Relaxed surfaces of ZnGeCu2O4 (P2/c)

Miller indices refer to the conventional cell with roughly a = 6.0 Å, b = 6.0 Å, c = 5.1 Å, beta = 106.8°. A slab's termination, or an adsorbate's site, needn't be the most stable one. Unless it was free, the lattice is the bulk crystal's, which may come from another functional.

A (001) slab (12 Cu, 6 Ge, 24 O and 6 Zn atoms), relaxed in r2SCAN+rVV10:
48
Lattice="5.9389 0 0 0 6.0262 0 0 0 27.4098" pbc="T T F"
O 0.044 3.644 7.05
O 0.233 0.94 7.189
Cu 1.99 0.977 7.63
Zn 5.171 5.328 7.598
Ge 5.049 2.258 7.733
Cu 1.81 3.603 7.724
O 3.798 0.89 7.878
O 3.629 3.612 8.195
O 5.34 2.356 9.554
O 5.315 5.13 9.63
Zn 4.093 0.701 10.022
Ge 4.1 3.784 10.031
Cu 1.164 2.352 10.13
Cu 1.143 5.095 10.091
O 2.92 5.135 10.493
O 2.937 2.365 10.642
O 4.628 3.662 11.894
O 4.638 0.903 12.04
Cu 0.47 0.933 12.48
Ge 3.449 2.254 12.492
Cu 0.457 3.666 12.485
Zn 3.453 5.319 12.494
O 2.242 0.904 12.924
O 2.224 3.647 13.075
O 3.944 2.379 14.335
O 3.926 5.122 14.485
Zn 2.715 0.708 14.916
Cu 5.711 2.36 14.925
Ge 2.719 3.772 14.918
Cu 5.697 5.093 14.93
O 1.53 5.123 15.369
O 1.54 2.364 15.516
O 3.231 3.661 16.768
O 3.248 0.891 16.917
Cu 5.025 0.932 17.319
Cu 5.003 3.674 17.279
Ge 2.068 2.242 17.379
Zn 2.075 5.325 17.388
O 0.853 0.896 17.78
O 0.828 3.67 17.856
O 2.539 2.414 19.215
O 2.37 5.136 19.531
Cu 4.358 2.424 19.686
Ge 1.119 3.768 19.677
Zn 0.997 0.698 19.812
Cu 4.178 5.049 19.78
O 5.935 5.086 20.22
O 0.185 2.382 20.36

A (12-1) slab (20 Cu, 10 Ge, 40 O and 10 Zn atoms), relaxed in r2SCAN+rVV10:
80
Lattice="6.6165 0 0 1.4824 10.5738 0 0 0 25.4448" pbc="T T F"
O 4.217 4.613 7.05
O 5.618 1.823 7.17
O 2.901 7.548 7.193
O 1.653 9.954 7.403
Cu 3.99 1.113 7.636
Cu 2.752 3.732 7.634
Zn 5.794 3.767 7.689
Zn 4.419 6.364 7.703
O 2.286 0.372 7.841
Ge 0.508 1.177 7.856
Cu 1.364 6.738 7.889
Ge 3.238 9.141 7.898
Cu 6.652 9.244 7.931
O 1.142 2.914 8.035
O 5.002 8.517 8.342
O 6.452 5.832 8.37
O 0.242 1.039 9.649
O 2.984 8.957 9.72
O 5.534 3.843 9.76
O 4.28 6.418 9.815
Zn 0.748 3 10.115
Ge 5.989 5.593 10.14
Cu 5.287 0.222 10.177
Cu 1.364 8.204 10.213
Ge 4.704 8.248 10.242
Cu 2.671 5.668 10.318
Zn 1.979 0.371 10.361
Cu 4.006 3.055 10.39
O 6.361 7.444 10.637
O 5.198 9.997 10.674
O 1.049 4.943 10.811
O 2.462 2.248 10.952
O 4.194 8.076 12.026
O 5.571 5.338 12.069
O 1.447 0.317 12.325
O 6.87 2.833 12.299
Cu 3.946 4.625 12.624
Cu 2.664 7.222 12.56
Ge 1.943 2.063 12.748
Ge 7.24 4.671 12.697
Zn 5.952 7.338 12.737
Zn 4.714 9.97 12.708
Cu 5.237 2.108 12.821
Cu 8.001 10.085 12.885
O 2.313 3.901 13.146
O 1.12 6.417 13.12
O 3.612 1.395 13.376
O 6.472 9.232 13.419
O 6.722 4.486 14.493
O 1.518 1.791 14.634
O 5.468 7.31 14.77
O 4.305 9.863 14.808
Cu 6.513 1.065 15.126
Cu 5.177 3.678 15.054
Zn 7.205 6.362 15.084
Cu 2.686 9.103 15.232
Ge 5.962 9.06 15.202
Ge 3.194 1.14 15.304
Zn 1.819 3.733 15.33
Cu 3.897 6.512 15.268
O 4.903 0.316 15.63
O 3.649 2.89 15.685
O 7.682 8.35 15.725
O 2.325 5.695 15.796
O 2.731 0.901 17.075
O 5.664 8.79 17.103
O 1.425 3.819 17.41
Cu 4.014 8.063 17.514
Ge 7.428 8.166 17.547
Ge 2.059 5.557 17.589
O 6.898 6.362 17.604
Cu 2.686 10.57 17.556
Zn 4.765 0.369 17.742
Zn 3.389 2.967 17.756
Cu 6.432 3.001 17.811
Cu 5.193 5.621 17.809
O 2.397 7.353 18.041
O 3.565 4.911 18.275
O 7.765 9.759 18.252
O 4.966 2.12 18.395

A (010) slab (8 Cu, 4 Ge, 16 O and 4 Zn atoms), relaxed in r2SCAN+rVV10:
32
Lattice="5.046 0 0 -1.6801 5.6963 0 0 0 24.7746" pbc="T T F"
Zn 1.262 0 7.172
O 2.899 1.004 7.215
O 2.99 4.692 7.215
Cu 2.944 2.848 7.352
Ge 3.785 0 8.51
O 0.333 1.014 8.73
O 0.51 4.683 8.73
Cu 0.421 2.848 8.78
O 2.875 0.989 9.985
Cu 2.944 2.848 10.018
O 3.014 4.707 9.985
Ge 1.262 0 10.149
O 0.505 1.027 11.491
Cu 0.421 2.848 11.473
O 0.338 4.669 11.491
Zn 3.785 0 11.647
Zn 1.262 0 13.128
O 3.028 1.027 13.283
Cu 2.944 2.848 13.302
O 2.861 4.669 13.283
Ge 3.785 0 14.626
O 0.352 0.989 14.79
Cu 0.421 2.848 14.757
O 0.491 4.707 14.79
O 2.856 1.014 16.044
Cu 2.944 2.848 15.995
O 3.033 4.683 16.044
Ge 1.262 0 16.265
Cu 0.421 2.848 17.423
Zn 3.785 0 17.602
O 0.376 1.004 17.56
O 0.467 4.692 17.56

A (001) slab (20 Cu, 10 Ge, 40 O and 10 Zn atoms), relaxed in r2SCAN+rVV10 with the first 32 atoms held:
80
Lattice="5.9389 0 0 0 6.0262 0 0 0 37.0896" pbc="T T F"
O 3.932 2.382 14.33
O 3.923 5.116 14.484
Zn 2.727 0.709 14.915
Cu 5.697 2.346 14.915
Ge 2.727 3.771 14.915
Cu 5.697 5.114 14.915
O 1.531 5.116 15.346
O 1.522 2.382 15.5
O 3.219 3.645 16.75
O 3.209 0.91 16.903
Cu 4.983 0.912 17.335
Ge 2.013 2.255 17.335
Cu 4.983 3.68 17.335
Zn 2.013 5.317 17.335
O 0.817 0.91 17.766
O 0.808 3.645 17.92
O 2.505 2.382 19.17
O 2.496 5.116 19.323
Zn 1.3 0.709 19.755
Cu 4.269 2.346 19.755
Ge 1.3 3.771 19.755
Cu 4.269 5.114 19.755
O 0.104 5.116 20.186
O 0.094 2.382 20.34
O 1.791 3.645 21.59
O 1.782 0.91 21.743
Cu 3.555 0.912 22.175
Ge 0.586 2.255 22.175
Cu 3.555 3.68 22.175
Zn 0.586 5.317 22.175
O 5.329 0.91 22.606
O 5.319 3.645 22.76
O 0.04 3.643 7.046
O 0.229 0.939 7.185
Cu 1.985 0.976 7.626
Zn 5.166 5.327 7.593
Ge 5.045 2.258 7.729
Cu 1.806 3.602 7.719
O 3.793 0.889 7.873
O 3.625 3.612 8.19
O 5.336 2.355 9.55
O 5.311 5.129 9.626
Zn 4.089 0.7 10.017
Ge 4.096 3.784 10.027
Cu 1.16 2.351 10.126
Cu 1.138 5.094 10.087
O 2.916 5.135 10.487
O 2.932 2.363 10.636
O 4.623 3.661 11.889
O 4.631 0.903 12.039
Cu 0.463 0.932 12.482
Ge 3.44 2.254 12.485
Cu 0.454 3.666 12.479
Zn 3.446 5.318 12.489
O 2.236 0.904 12.924
O 2.221 3.647 13.067
O 1.092 2.379 24.022
O 1.077 5.122 24.165
Zn 5.806 0.709 24.6
Cu 2.859 2.36 24.611
Ge 5.812 3.772 24.605
Cu 2.85 5.094 24.607
O 4.621 5.124 25.051
O 4.629 2.365 25.201
O 0.381 3.663 26.454
O 0.397 0.892 26.602
Cu 2.175 0.932 27.003
Cu 2.153 3.676 26.964
Ge 5.156 2.242 27.063
Zn 5.163 5.326 27.072
O 3.941 0.897 27.464
O 3.916 3.672 27.54
O 5.627 2.415 28.899
O 5.459 5.137 29.216
Cu 1.507 2.424 29.371
Ge 4.207 3.769 29.361
Zn 4.086 0.699 29.496
Cu 1.328 5.051 29.464
O 3.084 5.087 29.905
O 3.273 2.383 30.043
